Relaxed structures: Pnma Pd3B(001) on Im-3m W(110)

2 cells of Pd3B(001) on 11 of W(110), with [100] along [1-13]; the film is strained by −2.6% and −4.3% in the plane and +4.4% along its normal. The learned potential PET-MAD placed the film on the substrate, for up to three pairs of terminations. DFT then relaxed up to 6 Å on each side of the interface, with the rest of the substrate held and the rest of the film rigid, and the same atoms of each slab alone.

The interface (20 B, 60 Pd and 66 W atoms), relaxed in r2SCAN+rVV10:
146
Lattice="0.9119 5.1584 0 -14.5901 2.5792 0 0 0 38.4" pbc="T T F"
W -7.294 1.292 7.103
W -4.559 1.292 7.103
W -1.823 1.292 7.103
W -13.677 3.871 7.103
W -10.942 3.871 7.103
W -8.206 3.871 7.103
W -5.47 3.871 7.103
W -2.735 3.871 7.103
W 0.001 3.872 7.103
W -11.854 6.451 7.103
W -9.118 6.451 7.103
W 0.001 0.001 9.254
W -11.853 2.58 9.254
W -9.118 2.58 9.254
W -6.382 2.58 9.254
W -3.646 2.58 9.254
W -0.911 2.58 9.254
W -12.765 5.16 9.254
W -10.029 5.16 9.254
W -7.294 5.16 9.254
W -4.558 5.16 9.254
W -1.822 5.16 9.254
W -7.295 1.29 11.482
W -4.559 1.29 11.482
W -1.824 1.29 11.482
W -13.678 3.869 11.482
W -10.943 3.869 11.482
W -8.207 3.869 11.482
W -5.471 3.869 11.482
W -2.736 3.869 11.482
W 0 3.869 11.482
W -11.854 6.448 11.482
W -9.119 6.448 11.482
W -11.84 2.572 13.714
W -9.111 2.576 13.726
W -6.384 2.582 13.727
W -3.654 2.58 13.723
W -0.92 2.579 13.714
W -12.766 5.149 13.706
W -10.026 5.155 13.72
W -7.294 5.162 13.729
W -4.563 5.163 13.72
W -1.827 5.16 13.708
W -13.678 7.726 13.699
W -1.819 1.267 15.937
W -13.679 3.83 15.903
W -10.937 3.851 15.947
W -0.013 3.854 15.93
W -11.849 6.43 15.931
W -7.29 1.297 15.986
W -4.551 1.296 15.957
W -8.203 3.886 15.975
W -5.474 3.902 15.965
W -2.738 3.881 15.962
W -9.109 6.437 15.981
W -12.828 5.085 18.042
W -0.894 2.524 18.112
W -3.603 2.583 18.1
W -6.335 2.659 18.119
W -11.841 2.541 18.188
W -9.077 2.582 18.16
W -10.084 5.135 18.19
W -4.585 5.23 18.247
W -1.804 5.163 18.213
W -13.671 7.686 18.155
W -7.325 5.181 18.326
B -11.998 6.355 19.603
B -3.187 4.317 19.798
Pd -7.393 1.905 20.302
Pd 0.144 1.097 20.441
Pd -2.13 2.621 20.445
Pd -4.846 3.072 20.402
Pd -9.258 3.885 20.404
Pd -11.818 4.36 20.43
Pd -9.166 6.521 20.368
Pd 0.563 3.671 20.506
Pd -1.618 5.217 21.005
Pd -4.279 5.64 21.119
Pd -6.885 4.612 21.16
Pd -11.524 7.042 21.434
B -3.648 1.723 21.852
B -10.577 2.938 21.867
B 0.81 5.103 22.273
B -6.43 6.268 22.35
Pd -8.517 2.854 22.796
Pd -3.284 3.596 22.766
Pd -10.542 4.858 22.816
Pd -1.212 1.706 22.883
Pd -5.859 2.519 22.91
Pd -13.162 3.955 22.967
Pd -0.737 4.285 23.541
Pd -8.044 5.492 23.601
Pd -5.38 5.067 23.734
Pd -3.702 0.986 23.832
Pd -11.009 2.27 23.849
Pd -12.722 6.454 23.75
B 0.235 2.581 24.313
B -7.015 3.807 24.302
B -3.113 4.302 24.818
B -10.373 5.588 24.847
Pd 0.016 0.72 25.327
Pd -7.279 1.976 25.291
Pd -2.028 2.589 25.408
Pd -4.679 3.013 25.446
Pd -9.31 3.844 25.407
Pd -11.959 4.324 25.45
Pd -1.577 5.143 26.221
Pd -4.224 5.598 26.231
Pd -8.872 6.433 26.221
Pd -11.519 6.887 26.231
Pd 0.493 3.288 26.337
Pd -6.802 4.578 26.337
B -3.549 1.72 26.835
B -10.844 3.01 26.835
B 0.819 5.116 27.35
B -6.476 6.405 27.35
Pd -1.154 1.688 27.944
Pd -5.799 2.511 27.941
Pd -8.449 2.977 27.944
Pd -3.22 3.545 27.857
Pd -13.094 3.801 27.941
Pd -10.515 4.834 27.857
Pd -0.696 4.259 28.729
Pd -5.347 5.082 28.737
Pd -7.991 5.548 28.729
Pd -12.642 6.372 28.737
Pd -3.676 0.964 28.86
Pd -10.971 2.253 28.86
B 0.354 2.506 29.376
B -6.941 3.795 29.376
B -3.096 4.29 29.91
B -10.391 5.58 29.91
Pd 0.037 0.701 30.336
Pd -7.258 1.99 30.336
Pd -2.006 2.557 30.521
Pd -4.708 3.028 30.52
Pd -9.301 3.847 30.521
Pd -12.003 4.318 30.52
B -3.567 1.601 31.336
B -10.862 2.89 31.336
Pd 0.494 3.291 31.266
Pd -6.801 4.58 31.266
Pd -1.547 5.095 31.253
Pd -4.261 5.568 31.26
Pd -8.842 6.385 31.253
Pd -11.556 6.857 31.26

The strained slab of Pnma Pd3B(001) alone (20 B and 60 Pd atoms), relaxed in r2SCAN+rVV10:
80
Lattice="0.9119 5.1584 0 -14.5901 2.5792 0 0 0 25.6" pbc="T T F"
B -3.1 4.171 7.245
B -10.395 5.461 7.245
Pd 0.047 0.691 7.343
Pd -7.248 1.98 7.343
Pd -1.998 2.503 7.362
Pd -4.707 2.983 7.362
Pd -9.293 3.793 7.362
Pd -12.002 4.272 7.362
Pd -1.542 5.118 8.11
Pd -4.238 5.595 8.112
Pd -8.837 6.407 8.11
Pd -11.533 6.885 8.112
Pd 0.502 3.268 8.285
Pd -6.793 4.557 8.285
B -3.534 1.709 8.705
B -10.829 2.998 8.705
B 0.822 5.075 9.24
B -6.473 6.364 9.24
Pd -3.212 3.54 9.749
Pd -10.507 4.829 9.749
Pd -1.138 1.675 9.887
Pd -5.801 2.499 9.887
Pd -8.433 2.965 9.887
Pd -13.096 3.789 9.887
Pd -0.687 4.26 10.675
Pd -5.336 5.081 10.679
Pd -7.982 5.55 10.675
Pd -12.631 6.371 10.679
Pd -3.668 0.963 10.763
Pd -10.963 2.252 10.763
B 0.369 2.526 11.274
B -6.926 3.816 11.274
B -3.081 4.294 11.783
B -10.376 5.583 11.783
Pd 0.047 0.695 12.293
Pd -7.248 1.984 12.293
Pd -2.029 2.548 12.398
Pd -4.664 3.005 12.397
Pd -9.324 3.837 12.398
Pd -11.959 4.295 12.397
Pd -1.568 5.129 13.192
Pd -4.215 5.584 13.202
Pd -8.863 6.419 13.192
Pd -11.51 6.873 13.202
Pd 0.502 3.274 13.308
Pd -6.793 4.564 13.308
B -3.54 1.706 13.806
B -10.835 2.996 13.806
B 0.828 5.102 14.321
B -6.467 6.391 14.321
Pd -3.211 3.531 14.827
Pd -10.506 4.82 14.827
Pd -1.144 1.674 14.915
Pd -5.79 2.497 14.912
Pd -8.44 2.963 14.915
Pd -13.085 3.787 14.912
Pd -0.687 4.245 15.7
Pd -5.338 5.068 15.708
Pd -7.982 5.534 15.7
Pd -12.633 6.357 15.708
Pd -3.667 0.95 15.831
Pd -10.962 2.239 15.831
B 0.364 2.491 16.346
B -6.931 3.781 16.346
B -3.087 4.276 16.881
B -10.382 5.565 16.881
Pd 0.047 0.686 17.307
Pd -7.248 1.976 17.307
Pd -1.997 2.543 17.492
Pd -4.699 3.014 17.491
Pd -9.292 3.833 17.492
Pd -11.994 4.304 17.491
Pd 0.503 3.277 18.237
Pd -6.792 4.566 18.237
Pd -1.538 5.081 18.224
Pd -4.252 5.553 18.231
Pd -8.833 6.371 18.224
Pd -11.547 6.843 18.231
B -3.558 1.587 18.307
B -10.853 2.876 18.307
